Relaxed point defects in CsDyMgSe3 (Cmcm)

Each is one defect in a periodic cell, named by the atoms that it adds and removes. Nearby atoms may have rearranged, and its site needn't be the most stable one. Unless it was free, the lattice is the bulk crystal's, which may come from another functional.

One Se vacancy (Cs8Dy8Mg8Se23, charge +2), relaxed in r2SCAN+rVV10:
47
Lattice="6.3319 7.8967 0 4.2213 0 11.0918 10.5532 -7.8967 0" pbc="T T T"
Dy 0.086 -0.017 -0.001
Se 6.346 -1.894 0.523
Se 14.739 -1.842 0.555
Se 8.427 5.972 0.571
Se 8.306 0.821 2.724
Se 10.564 -7.08 2.787
Mg 6.27 -0.764 2.772
Mg 2.097 -0.692 2.789
Mg 14.835 -0.71 2.801
Se 4.216 0.774 2.75
Se 12.799 0.881 2.767
Cs 6.3 3.773 2.807
Cs 10.512 3.802 2.776
Cs 12.732 -4.177 2.872
Cs 8.476 -4.133 2.99
Mg 10.565 -0.15 3.012
Se 10.586 -1.857 4.812
Se 6.297 -1.957 4.973
Se 14.803 -1.892 5.01
Se 8.422 5.998 4.992
Dy 4.211 -0.045 5.532
Dy 8.36 -0.084 5.556
Dy 12.735 -0.032 5.604
Dy 16.912 0.001 5.576
Se 10.534 1.791 5.972
Se 12.681 -6.023 6.082
Se 6.333 1.83 6.061
Se 14.784 1.846 6.232
Cs 14.839 -3.777 8.078
Mg 10.469 0.659 8.219
Cs 8.41 4.142 8.199
Cs 12.62 4.1 8.238
Cs 10.551 -3.775 8.255
Se 8.413 -0.874 8.292
Mg 6.323 0.666 8.292
Mg 19.086 0.695 8.283
Se 10.572 7.051 8.319
Se 12.62 -0.829 8.371
Se 16.953 -0.786 8.413
Mg 14.789 0.588 8.421
Se 10.39 1.977 10.402
Se 12.844 -5.863 10.46
Se 6.34 1.888 10.501
Se 14.768 1.546 10.772
Dy 12.308 0.212 11.034
Dy 8.354 -0.037 11.078
Dy 17.242 0.267 11.066

One Se vacancy (Cs8Dy8Mg8Se23, charge +1, atomic moments summing to 0.3 μB), relaxed in r2SCAN+rVV10:
47
Lattice="6.3319 7.8967 0 4.2213 0 11.0918 10.5532 -7.8967 0" pbc="T T T"
Dy 0.045 -0.016 0.008
Dy 4.176 -0.041 0
Se 6.379 -1.871 0.554
Se 14.719 -1.834 0.567
Se 8.428 5.984 0.59
Mg 10.564 -0.614 2.628
Se 10.559 -7.072 2.788
Mg 2.102 -0.681 2.799
Mg 6.325 -0.689 2.78
Mg 14.783 -0.654 2.792
Se 4.219 0.793 2.768
Se 8.417 0.833 2.755
Se 12.687 0.862 2.78
Cs 6.311 3.775 2.808
Cs 10.539 3.782 2.809
Cs 12.714 -4.165 2.855
Cs 8.441 -4.137 2.908
Se 10.572 -1.856 4.855
Se 6.337 -1.905 4.979
Se 14.771 -1.866 4.992
Se 8.429 5.997 5
Dy 4.226 -0.035 5.544
Dy 8.45 -0.023 5.519
Dy 12.65 0.001 5.547
Dy 16.892 -0.004 5.568
Se 12.67 -6.031 6.108
Se 6.342 1.845 6.086
Se 10.545 1.86 6.104
Se 14.773 1.858 6.156
Cs 14.803 -3.788 8.111
Cs 10.545 -3.773 8.267
Se 8.437 -0.861 8.305
Mg 6.341 0.648 8.3
Mg 10.512 0.649 8.298
Mg 19.042 0.659 8.306
Cs 8.42 4.133 8.273
Cs 12.65 4.112 8.282
Se 10.567 7.05 8.328
Se 12.649 -0.828 8.368
Se 16.898 -0.803 8.395
Mg 14.768 0.64 8.358
Se 12.76 -5.926 10.491
Se 6.34 1.867 10.514
Se 10.473 1.926 10.495
Se 14.769 1.812 10.595
Dy 12.491 0.169 11.076
Dy 17.066 0.214 11.09

One Dy vacancy (Cs8Dy7Mg8Se24, charge -3), loosely relaxed in r2SCAN+rVV10:
47
Lattice="6.3319 7.8967 0 4.2213 0 11.0918 10.5532 -7.8967 0" pbc="T T T"
Se 14.552 -1.981 0.585
Se 6.38 -1.855 0.572
Se 10.494 -1.856 0.615
Se 8.687 5.891 0.582
Cs 6.314 3.869 2.532
Cs 8.44 -4.14 2.648
Mg 2.004 -0.563 2.578
Mg 14.884 -0.585 2.611
Cs 12.645 -4.122 2.745
Mg 6.321 -0.602 2.752
Mg 10.541 -0.605 2.787
Se 4.23 0.877 2.769
Se 8.433 0.895 2.783
Se 12.656 0.859 2.791
Cs 10.597 3.807 2.775
Se 10.546 -6.948 2.868
Se 8.42 6.041 4.828
Se 6.363 -1.878 4.914
Se 14.791 -1.838 4.896
Se 10.534 -1.868 4.963
Dy 12.707 -0.026 5.508
Dy 16.93 0.031 5.51
Dy 4.176 -0.03 5.574
Dy 8.399 0.024 5.575
Se 10.572 1.867 6.12
Se 6.317 1.836 6.189
Se 14.742 1.876 6.171
Se 12.686 -6.041 6.258
Se 10.558 6.944 8.214
Cs 10.511 -3.81 8.31
Se 8.448 -0.858 8.294
Se 12.673 -0.896 8.301
Se 16.878 -0.877 8.315
Mg 10.564 0.604 8.297
Mg 14.786 0.599 8.333
Cs 8.461 4.122 8.339
Cs 12.665 4.139 8.437
Mg 6.218 0.583 8.473
Mg 19.104 0.563 8.509
Cs 14.791 -3.872 8.553
Se 12.418 -5.893 10.504
Se 10.611 1.853 10.469
Se 14.727 1.853 10.513
Se 6.555 1.979 10.497
Dy 8.386 0.007 11.09
Dy 12.664 -0.001 11.088
Dy 16.941 -0.009 11.087

One Dy vacancy (Cs8Dy7Mg8Se24, charge -2, atomic moments summing to 0.6 μB), loosely relaxed in r2SCAN+rVV10:
47
Lattice="6.3319 7.8967 0 4.2213 0 11.0918 10.5532 -7.8967 0" pbc="T T T"
Dy 4.231 0.006 0.005
Se 14.592 -1.946 0.54
Se 8.624 5.981 0.534
Se 6.382 -1.867 0.582
Se 10.494 -1.874 0.62
Mg 14.878 -0.551 2.618
Mg 2.022 -0.527 2.604
Cs 6.327 3.868 2.573
Cs 8.434 -4.132 2.735
Cs 12.66 -4.111 2.811
Mg 6.333 -0.61 2.768
Mg 10.531 -0.617 2.797
Se 4.247 0.881 2.772
Se 8.434 0.891 2.78
Se 12.643 0.854 2.775
Cs 10.574 3.817 2.771
Se 10.555 -6.929 2.855
Se 8.42 6.047 4.823
Se 6.364 -1.878 4.931
Se 14.79 -1.833 4.875
Se 10.535 -1.871 4.978
Dy 12.7 -0.024 5.505
Dy 16.92 0.037 5.501
Dy 4.186 -0.038 5.584
Dy 8.406 0.022 5.579
Se 10.57 1.869 6.106
Se 6.316 1.831 6.21
Se 14.741 1.877 6.154
Se 12.686 -6.048 6.262
Se 10.552 6.927 8.229
Cs 10.531 -3.818 8.314
Se 8.462 -0.856 8.309
Se 12.672 -0.893 8.304
Se 16.859 -0.882 8.313
Mg 10.574 0.616 8.287
Mg 14.773 0.609 8.316
Cs 8.446 4.11 8.274
Cs 12.671 4.131 8.349
Cs 14.78 -3.869 8.512
Mg 6.228 0.55 8.467
Mg 19.085 0.525 8.48
Se 6.515 1.945 10.544
Se 10.612 1.871 10.465
Se 14.723 1.867 10.502
Se 12.484 -5.984 10.551
Dy 12.664 -0.001 11.088
Dy 16.874 -0.007 11.079

One Mg vacancy (Cs8Dy8Mg7Se24, charge -2), relaxed in r2SCAN+rVV10:
47
Lattice="6.3319 7.8967 0 4.2213 0 11.0918 10.5532 -7.8967 0" pbc="T T T"
Dy 10.541 -7.869 -0.001
Dy 8.544 -0.069 0.099
Dy 12.562 -0.041 0.134
Se 10.562 -1.924 0.444
Se 6.298 -1.884 0.595
Se 14.806 -1.858 0.592
Se 8.438 6.032 0.573
Se 10.596 -7.013 2.773
Cs 8.519 -3.989 2.775
Cs 12.558 -3.922 2.771
Mg 2.114 -0.641 2.77
Mg 6.32 -0.583 2.765
Mg 14.791 -0.564 2.776
Se 8.412 0.835 2.769
Se 4.181 0.885 2.767
Se 12.717 0.868 2.781
Cs 10.574 3.697 2.76
Cs 6.336 3.763 2.759
Se 14.813 -1.872 4.943
Se 6.301 -1.862 4.952
Se 8.454 6.028 4.965
Se 10.549 -1.917 5.102
Dy 8.548 -0.057 5.413
Dy 12.573 -0.062 5.44
Dy 4.236 0.026 5.54
Dy 16.873 0.011 5.568
Se 12.676 -6.021 6.13
Se 6.344 1.869 6.112
Se 10.547 1.891 6.129
Se 14.771 1.852 6.127
Cs 10.56 -3.772 8.298
Se 8.429 -0.843 8.323
Se 12.669 -0.831 8.316
Se 16.907 -0.845 8.309
Mg 6.348 0.64 8.294
Mg 10.569 0.609 8.306
Mg 14.77 0.612 8.324
Mg 18.984 0.644 8.337
Cs 8.438 4.11 8.327
Cs 12.681 4.097 8.299
Se 10.557 7.049 8.315
Cs 14.758 -3.761 8.352
Se 12.661 -6.03 10.52
Se 6.337 1.875 10.501
Se 10.564 1.867 10.495
Se 14.782 1.897 10.497
Dy 8.468 0.006 11.067

One interstitial Se atom (Cs8Dy8Mg8Se25, charge -2), loosely relaxed in r2SCAN+rVV10:
49
Lattice="6.3319 7.8967 0 4.2213 0 11.0918 10.5532 -7.8967 0" pbc="T T T"
Dy 4.166 -0.309 0.074
Dy 8.582 0.256 0.061
Se 7.92 6.127 0.232
Se 10.631 -1.759 0.548
Se 14.694 -1.701 0.554
Se 4.268 -2.497 1.785
Cs 8.276 -4.012 2.52
Mg 6.11 -0.961 2.634
Cs 6.41 3.779 2.586
Mg 8.641 6.919 2.645
Se 10.624 -7.027 2.749
Cs 12.7 -4.08 2.676
Mg 10.576 -0.65 2.79
Mg 14.776 -0.523 2.765
Se 4.217 0.945 2.752
Se 12.617 0.918 2.823
Se 8.345 0.65 2.854
Cs 10.282 3.425 4.066
Se 10.592 -1.965 4.928
Se 14.842 -1.85 4.903
Se 6.292 -1.87 5.078
Se 8.387 6.148 5.081
Dy 4.239 0.128 5.472
Dy 16.905 0.12 5.472
Dy 8.434 -0.162 5.633
Dy 12.694 -0.081 5.621
Se 14.729 1.941 6.034
Se 12.67 -5.873 6.053
Se 6.459 1.891 6.13
Se 10.554 1.502 6.605
Mg 12.648 -7.117 8.24
Cs 10.574 -3.754 8.161
Se 4.161 -0.673 8.249
Cs 14.908 -3.756 8.258
Se 12.932 -0.894 8.297
Se 16.919 -0.73 8.285
Mg 6.359 0.637 8.34
Mg 14.835 0.76 8.26
Se 8.325 -1.028 8.362
Cs 12.52 4.071 8.385
Cs 8.515 4.161 8.51
Mg 10.613 0.142 8.718
Se 12.584 -5.817 10.409
Se 14.855 2.057 10.412
Se 6.404 1.917 10.502
Se 10.517 1.868 10.563
Dy 14.706 -7.624 11.06
Se 10.967 -1.676 11.08
Dy 16.878 0.152 11.072

One interstitial Se atom (Cs8Dy8Mg8Se25, charge -1, atomic moments summing to 0.7 μB), loosely relaxed in r2SCAN+rVV10:
49
Lattice="6.3319 7.8967 0 4.2213 0 11.0918 10.5532 -7.8967 0" pbc="T T T"
Dy 4.19 -0.149 0.017
Dy 12.666 0.115 0.007
Dy 8.583 0.238 0.061
Se 6.809 -1.796 0.23
Se 7.927 6.07 0.388
Se 10.631 -1.775 0.565
Se 14.711 -1.743 0.565
Se 4.293 -2.511 1.351
Cs 8.39 -4.073 2.639
Mg 6.14 -0.918 2.63
Cs 12.696 -4.079 2.706
Mg 2.227 -0.818 2.658
Cs 6.349 3.765 2.694
Se 10.604 -7.02 2.773
Mg 10.568 -0.65 2.801
Mg 14.785 -0.573 2.783
Se 8.358 0.707 2.848
Se 4.219 0.91 2.75
Se 12.645 0.885 2.832
Cs 10.381 3.462 3.797
Se 14.825 -1.865 4.948
Se 6.285 -1.892 5.001
Se 10.578 -1.935 4.962
Se 8.415 6.1 4.997
Dy 4.228 0.09 5.497
Dy 16.904 0.082 5.509
Dy 8.418 -0.121 5.593
Dy 12.693 -0.063 5.612
Se 12.674 -5.922 6.078
Se 6.409 1.881 6.125
Se 14.742 1.917 6.076
Se 10.54 1.632 6.449
Cs 10.567 -3.756 8.219
Cs 14.856 -3.746 8.298
Se 12.822 -0.86 8.35
Se 16.918 -0.765 8.302
Se 4.178 -0.726 8.283
Mg 6.338 0.653 8.332
Mg 14.824 0.721 8.293
Mg 18.984 0.749 8.275
Se 8.357 -0.97 8.357
Cs 12.568 4.086 8.397
Cs 8.487 4.153 8.452
Mg 10.577 0.341 8.56
Se 12.599 -5.851 10.447
Se 14.858 2.021 10.448
Se 6.381 1.917 10.505
Se 10.516 1.862 10.561
Dy 14.694 -7.659 11.08

One interstitial Cs atom (Cs9Dy8Mg8Se24, charge +1), relaxed in r2SCAN+rVV10:
49
Lattice="6.3319 7.8967 0 4.2213 0 11.0918 10.5532 -7.8967 0" pbc="T T T"
Dy 12.758 -0.326 0.043
Dy 8.446 -0.2 0.021
Dy 10.531 -7.745 0.08
Dy 4.224 0.301 0.086
Se 10.528 -2.12 0.654
Se 14.957 -1.965 0.653
Se 6.221 -1.806 0.664
Se 8.405 6.321 0.786
Cs 8.349 -4.135 2.749
Mg 10.544 -0.698 2.745
Mg 14.832 -0.703 2.836
Mg 6.312 -0.477 2.777
Se 12.691 0.719 2.783
Se 8.486 0.849 2.756
Se 10.494 -6.968 2.885
Cs 12.655 -4.069 2.855
Mg 2.131 -0.412 2.949
Se 4.255 1.04 2.851
Cs 6.46 3.855 2.86
Cs 10.568 3.768 3.024
Se 6.316 -1.782 4.888
Se 10.502 -1.899 4.957
Se 14.808 -1.933 5.037
Se 8.517 6.072 5.035
Dy 12.67 -0.099 5.537
Dy 8.429 0.016 5.542
Dy 16.883 -0.045 5.605
Dy 4.261 0.095 5.617
Se 12.666 -6.044 6.14
Se 10.549 1.784 6.072
Se 14.745 1.823 6.236
Se 6.374 1.943 6.153
Cs 12.282 4.171 7.523
Cs 10.77 -3.805 7.856
Se 16.933 -0.964 8.325
Se 12.641 -0.917 8.325
Mg 10.6 0.651 8.337
Cs 14.756 -3.823 8.371
Se 4.27 -0.761 8.392
Se 8.438 -0.728 8.364
Mg 14.798 0.487 8.371
Mg 18.979 0.616 8.351
Mg 6.346 0.754 8.372
Cs 8.487 4.12 8.391
Cs 14.396 4.379 10.219
Se 12.546 -6.068 10.545
Se 10.723 1.927 10.506
Se 6.319 2.041 10.547
Se 14.884 1.393 10.698

One interstitial Dy atom (Cs8Dy9Mg8Se24, charge +3), loosely relaxed in r2SCAN+rVV10:
49
Lattice="6.3319 7.8967 0 4.2213 0 11.0918 10.5532 -7.8967 0" pbc="T T T"
Dy 4.185 -0.095 0.02
Dy 12.777 -0.09 0.004
Se 6.287 -1.964 0.634
Se 10.615 -1.923 0.598
Se 14.789 -1.939 0.621
Se 8.437 5.827 0.628
Dy 8.442 3.061 0.651
Se 8.462 1.048 2.62
Mg 10.574 -0.564 2.732
Mg 6.344 -0.527 2.731
Se 4.171 0.8 2.739
Se 12.68 0.887 2.717
Cs 8.543 -4.139 2.79
Cs 12.612 -4.136 2.816
Mg 14.763 -0.663 2.809
Se 16.907 0.756 2.758
Mg 2.097 -0.73 2.85
Cs 6.055 3.847 3.342
Cs 10.841 3.9 3.274
Se 10.496 -1.755 4.927
Se 6.437 -1.71 4.928
Se 14.712 -1.801 5.058
Se 8.462 6.019 5.07
Dy 16.893 0.041 5.549
Dy 12.643 0.065 5.47
Dy 4.218 0.051 5.576
Dy 8.467 0.115 5.605
Se 12.678 -5.993 6.097
Se 14.77 1.918 6.066
Se 6.331 1.909 6.204
Se 10.556 1.956 6.173
Cs 12.707 4.242 7.855
Cs 10.56 -3.782 8.174
Mg 14.744 0.642 8.215
Cs 14.797 -3.794 8.338
Se 12.661 -0.871 8.256
Se 8.484 -0.801 8.336
Se 16.863 -0.778 8.332
Mg 10.601 0.643 8.286
Mg 18.999 0.682 8.297
Se 10.55 7.059 8.333
Mg 6.322 0.645 8.37
Cs 8.394 4.151 8.38
Se 12.648 -6.026 10.529
Se 10.601 1.851 10.543
Se 14.685 1.875 10.476
Se 6.356 1.756 10.623
Dy 12.669 -0.429 10.987
Dy 21.012 0.019 11.082

One interstitial Dy atom (Cs8Dy9Mg8Se24, charge +2, atomic moments summing to 0.6 μB), loosely relaxed in r2SCAN+rVV10:
49
Lattice="6.3319 7.8967 0 4.2213 0 11.0918 10.5532 -7.8967 0" pbc="T T T"
Dy 4.212 -0.087 0.006
Dy 12.739 -0.09 0.004
Se 6.282 -1.971 0.609
Se 10.606 -1.932 0.588
Se 14.789 -1.937 0.625
Dy 8.452 3.13 0.568
Se 8.43 5.897 0.601
Se 8.455 1.027 2.628
Mg 6.355 -0.561 2.716
Mg 10.554 -0.581 2.725
Se 4.186 0.803 2.744
Se 12.675 0.869 2.73
Cs 8.52 -4.139 2.764
Cs 12.625 -4.137 2.801
Mg 2.108 -0.724 2.836
Mg 14.763 -0.661 2.809
Se 16.908 0.765 2.761
Cs 6.099 3.826 3.332
Cs 10.813 3.871 3.277
Se 10.492 -1.768 4.933
Se 6.426 -1.712 4.939
Se 14.721 -1.81 5.054
Se 8.465 6.035 5.068
Dy 12.64 0.041 5.495
Dy 16.893 0.041 5.55
Dy 4.221 0.06 5.568
Dy 8.461 0.127 5.56
Se 12.675 -5.981 6.111
Se 14.772 1.912 6.067
Se 6.326 1.917 6.224
Se 10.56 1.944 6.179
Cs 12.704 4.226 7.857
Cs 10.557 -3.779 8.234
Mg 14.746 0.635 8.229
Se 12.663 -0.864 8.275
Se 8.475 -0.811 8.314
Se 16.871 -0.799 8.323
Mg 10.594 0.627 8.295
Mg 18.996 0.671 8.3
Se 10.547 7.052 8.329
Cs 14.787 -3.789 8.379
Mg 6.327 0.632 8.375
Cs 8.402 4.136 8.41
Se 12.65 -6.04 10.53
Se 10.543 1.841 10.525
Se 14.767 1.857 10.465
Se 6.348 1.769 10.613
Dy 12.667 -0.293 11.06
Dy 21.024 0.01 11.084

One interstitial Mg atom (Cs8Dy8Mg9Se24, charge +2), relaxed in r2SCAN+rVV10:
49
Lattice="6.3319 7.8967 0 4.2213 0 11.0918 10.5532 -7.8967 0" pbc="T T T"
Dy 4.224 -0.134 0.009
Dy 12.715 -0.028 0.007
Mg 8.438 3.059 0.456
Se 6.341 -1.946 0.627
Se 10.593 -1.891 0.6
Se 14.723 -1.936 0.608
Se 8.45 5.673 0.622
Se 8.457 1.092 2.604
Mg 6.383 -0.51 2.729
Mg 10.541 -0.518 2.73
Se 4.152 0.747 2.733
Se 16.919 0.704 2.746
Se 12.687 0.891 2.736
Cs 12.603 -4.155 2.805
Cs 8.546 -4.14 2.778
Mg 14.748 -0.677 2.801
Mg 8.427 7.068 2.807
Cs 6.081 3.813 3.232
Cs 10.81 3.89 3.178
Se 6.442 -1.715 4.928
Se 10.497 -1.739 4.921
Se 14.712 -1.829 5.043
Se 8.454 6.005 5.077
Dy 16.884 0.017 5.546
Dy 12.652 0.056 5.49
Dy 4.215 0.031 5.553
Dy 8.465 0.149 5.567
Se 12.671 -6.009 6.101
Se 14.783 1.919 6.063
Se 6.31 1.917 6.205
Se 10.572 1.972 6.155
Cs 12.729 4.247 7.898
Cs 10.571 -3.769 8.232
Se 8.51 -0.775 8.311
Se 12.661 -0.826 8.271
Se 16.844 -0.766 8.337
Mg 10.61 0.719 8.315
Mg 14.737 0.708 8.259
Mg 18.999 0.66 8.299
Se 10.545 7.029 8.313
Cs 14.786 -3.78 8.357
Mg 6.321 0.622 8.358
Cs 8.379 4.135 8.411
Se 12.695 -6.068 10.537
Se 14.694 1.93 10.504
Se 6.344 1.686 10.632
Se 10.595 1.877 10.581
Dy 12.683 -0.275 11.016
Dy 21.03 -0.087 11.079

One interstitial Mg atom (Cs8Dy8Mg9Se24, charge +1, atomic moments summing to 0.4 μB), relaxed in r2SCAN+rVV10:
49
Lattice="6.3319 7.8967 0 4.2213 0 11.0918 10.5532 -7.8967 0" pbc="T T T"
Dy 12.705 -0.006 0.009
Mg 8.446 3.183 0.517
Se 8.449 5.919 0.515
Se 6.304 -1.931 0.593
Se 10.598 -1.902 0.586
Se 14.754 -1.899 0.597
Mg 6.351 -0.598 2.748
Se 4.173 0.776 2.747
Se 8.448 0.921 2.688
Cs 8.499 -4.129 2.768
Cs 12.637 -4.14 2.78
Mg 2.102 -0.771 2.779
Mg 14.77 -0.666 2.794
Mg 10.548 -0.608 2.761
Se 16.915 0.761 2.759
Se 12.677 0.854 2.757
Cs 6.151 3.774 3.184
Cs 10.727 3.814 3.155
Se 6.378 -1.786 4.959
Se 10.539 -1.822 4.961
Se 14.74 -1.835 5.028
Se 8.448 6.017 5.038
Dy 12.653 0.029 5.518
Dy 16.894 0.018 5.549
Dy 8.458 0.075 5.524
Dy 4.214 0.029 5.55
Se 12.671 -5.999 6.116
Se 14.782 1.904 6.087
Se 6.324 1.894 6.18
Se 10.556 1.925 6.155
Cs 12.689 4.21 7.936
Cs 10.565 -3.772 8.265
Se 8.479 -0.808 8.311
Se 12.671 -0.838 8.3
Se 16.865 -0.794 8.332
Mg 6.333 0.629 8.347
Mg 10.58 0.669 8.318
Mg 14.755 0.685 8.287
Mg 18.999 0.663 8.312
Se 10.546 7.045 8.314
Cs 14.791 -3.788 8.354
Cs 8.406 4.126 8.401
Se 12.674 -6.024 10.525
Se 10.629 1.899 10.545
Se 14.701 1.921 10.513
Se 6.342 1.826 10.56
Dy 12.669 -0.236 11.065
Dy 8.432 -0.039 11.09
Dy 10.526 7.867 11.078

Se in place of one Cs atom (Cs7Dy8Mg8Se25, charge +1), relaxed in r2SCAN+rVV10:
48
Lattice="6.3319 7.8967 0 4.2213 0 11.0918 10.5532 -7.8967 0" pbc="T T T"
Dy 8.481 -0.024 0.025
Dy 4.457 0.082 0.025
Se 6.366 -1.896 0.515
Se 14.785 -1.937 0.533
Se 10.53 -1.965 0.555
Se 8.724 5.972 0.891
Se 12.602 0.729 2.744
Cs 8.154 -4.167 2.774
Cs 12.61 -4.104 2.774
Mg 6.327 -0.834 2.793
Mg 14.683 -0.755 2.753
Mg 10.496 -0.739 2.775
Mg 2.155 -0.143 2.765
Se 8.417 0.746 2.788
Se 16.727 0.861 2.752
Se 4.414 0.956 2.805
Cs 6.409 3.76 2.767
Se 9.731 4.899 2.801
Se 8.704 6.005 4.686
Se 10.513 -1.957 4.992
Se 14.773 -1.962 4.956
Se 6.367 -1.866 5.088
Dy 12.582 -0.081 5.523
Dy 8.491 0.006 5.549
Dy 16.671 0.024 5.517
Dy 4.441 0.105 5.563
Se 12.63 -6.221 5.983
Se 14.724 1.828 6.097
Se 10.585 1.853 6.115
Se 6.42 1.939 6.257
Se 16.863 -0.935 8.226
Mg 18.947 0.549 8.238
Cs 12.708 4.09 8.226
Cs 10.521 -3.81 8.312
Cs 14.737 -3.846 8.333
Se 12.662 -0.911 8.306
Mg 10.615 0.634 8.31
Mg 14.74 0.576 8.307
Se 10.571 7.041 8.343
Se 8.485 -0.835 8.394
Mg 6.381 0.604 8.411
Cs 8.495 4.056 8.421
Se 12.579 -6.05 10.422
Se 14.799 1.821 10.476
Se 10.666 1.933 10.487
Se 6.322 1.687 10.696
Dy 16.796 -0.076 11.082
Dy 20.883 0.078 11.065

Se in place of one Cs atom (Cs7Dy8Mg8Se25, charge +3), relaxed in r2SCAN+rVV10:
48
Lattice="6.3319 7.8967 0 4.2213 0 11.0918 10.5532 -7.8967 0" pbc="T T T"
Dy 4.552 0.282 0.032
Se 14.658 -1.991 0.474
Se 10.321 -1.882 0.52
Se 6.146 -2.061 0.673
Se 10.111 5.281 1.077
Mg 2.232 -0.162 2.577
Mg 14.572 -0.867 2.738
Se 16.712 0.604 2.696
Se 12.561 0.701 2.713
Cs 12.441 -4.153 2.798
Mg 10.433 -0.722 2.771
Se 8.43 0.881 2.772
Se 4.455 0.997 2.79
Cs 8.165 -4.241 2.899
Mg 6.422 -0.675 2.858
Cs 6.356 3.865 2.855
Se 9.868 4.428 3.245
Se 8.815 6.093 4.619
Se 14.64 -2.021 4.971
Se 10.442 -1.905 4.995
Se 6.4 -1.78 5.087
Dy 12.537 -0.063 5.506
Dy 16.604 -0.091 5.483
Dy 8.493 0.093 5.588
Dy 4.461 0.163 5.596
Se 12.563 -6.341 5.852
Se 14.717 1.793 6.026
Se 10.571 1.944 6.064
Se 6.415 1.98 6.356
Cs 10.526 -3.783 8.082
Cs 12.728 4.157 8.066
Se 16.799 -0.955 8.212
Mg 18.858 0.566 8.166
Cs 14.619 -3.803 8.295
Mg 14.74 0.609 8.253
Mg 10.612 0.788 8.289
Cs 8.493 4.156 8.305
Se 10.531 7.096 8.336
Se 12.601 -0.799 8.376
Se 8.527 -0.753 8.474
Mg 6.361 0.603 8.502
Se 12.437 -6.013 10.354
Se 14.862 1.95 10.393
Se 10.685 2.092 10.489
Dy 20.642 0.09 11.002
Se 6.264 1.382 10.963
Dy 16.74 -0.107 11.054
Dy 12.838 0.295 11.065

Se in place of one Cs atom (Cs7Dy8Mg8Se25, charge -1), relaxed in r2SCAN+rVV10:
48
Lattice="6.3319 7.8967 0 4.2213 0 11.0918 10.5532 -7.8967 0" pbc="T T T"
Dy 12.66 0.05 0.049
Dy 8.556 0.18 0.028
Dy 10.519 -7.842 0.051
Dy 4.256 -0.311 0.078
Se 10.574 -1.832 0.581
Se 14.729 -1.844 0.614
Se 8.226 5.998 0.582
Se 5.276 -2.665 1.47
Cs 12.68 -4.14 2.735
Se 10.525 -7.057 2.828
Cs 8.286 -4.121 2.817
Mg 2.098 -0.713 2.798
Mg 10.531 -0.667 2.798
Mg 14.726 -0.644 2.824
Se 8.293 0.617 2.797
Se 4.204 0.801 2.82
Se 12.603 0.85 2.822
Cs 6.488 3.707 2.856
Mg 6.178 -0.853 2.981
Se 10.523 -1.909 4.969
Se 14.742 -1.904 5.009
Se 8.419 6.022 5.034
Se 6.291 -1.9 5.245
Dy 4.188 -0.007 5.609
Dy 8.396 -0.028 5.621
Dy 12.603 -0.014 5.569
Dy 16.871 -0.044 5.566
Se 12.642 -6.027 6.139
Se 14.716 1.83 6.104
Se 10.501 1.803 6.243
Se 6.308 1.885 6.196
Cs 10.47 -3.882 7.94
Mg 14.78 0.63 8.313
Cs 14.762 -3.792 8.429
Se 8.369 -0.918 8.35
Se 12.679 -0.855 8.356
Se 16.88 -0.845 8.353
Mg 10.503 0.537 8.429
Mg 6.309 0.609 8.376
Mg 18.959 0.672 8.357
Cs 8.43 4.09 8.402
Cs 12.558 4.073 8.407
Se 10.49 7.078 8.383
Se 12.625 -5.967 10.54
Se 14.819 1.95 10.452
Se 6.408 1.78 10.594
Se 10.481 1.795 10.617
Se 10.973 -2.021 10.811

Se in place of one Cs atom (Cs7Dy8Mg8Se25, charge -3), relaxed in r2SCAN+rVV10:
48
Lattice="6.3319 7.8967 0 4.2213 0 11.0918 10.5532 -7.8967 0" pbc="T T T"
Dy 4.228 0.037 0.007
Dy 8.424 0.018 0.022
Dy 10.556 -7.738 0.081
Se 6.354 -1.798 0.208
Se 8.33 6.162 0.391
Se 10.567 -1.907 0.533
Se 14.784 -1.81 0.538
Se 10.46 -6.947 2.769
Cs 8.122 -4.155 2.764
Cs 12.764 -4.179 2.756
Mg 5.915 -1.505 2.781
Mg 10.502 -0.731 2.767
Mg 14.758 -0.622 2.756
Se 8.23 0.416 2.771
Se 4.259 0.611 2.782
Se 12.585 0.772 2.762
Cs 6.788 3.619 2.772
Se 10.795 4.295 2.772
Mg 9.222 6.189 2.776
Se 10.557 -1.911 4.994
Se 14.798 -1.826 4.964
Se 8.353 6.145 5.175
Se 6.355 -1.783 5.351
Dy 16.895 0.129 5.44
Dy 8.427 0.041 5.531
Dy 12.619 0.028 5.526
Dy 4.224 0.041 5.557
Se 12.663 -5.887 6.135
Se 14.723 1.933 6.119
Se 6.33 1.985 6.136
Se 10.558 1.881 6.167
Cs 10.481 -3.742 8.292
Cs 14.786 -3.724 8.301
Se 8.428 -0.761 8.329
Se 12.682 -0.839 8.275
Se 16.876 -0.77 8.296
Mg 6.329 0.706 8.315
Mg 14.753 0.67 8.292
Mg 18.96 0.729 8.306
Cs 8.496 4.186 8.285
Se 4.185 -0.7 8.362
Mg 10.566 0.641 8.351
Cs 12.633 4.17 8.389
Se 12.596 -5.919 10.494
Se 14.753 1.885 10.479
Se 6.363 2.011 10.485
Se 10.563 1.962 10.502
Dy 16.841 0.047 11.086
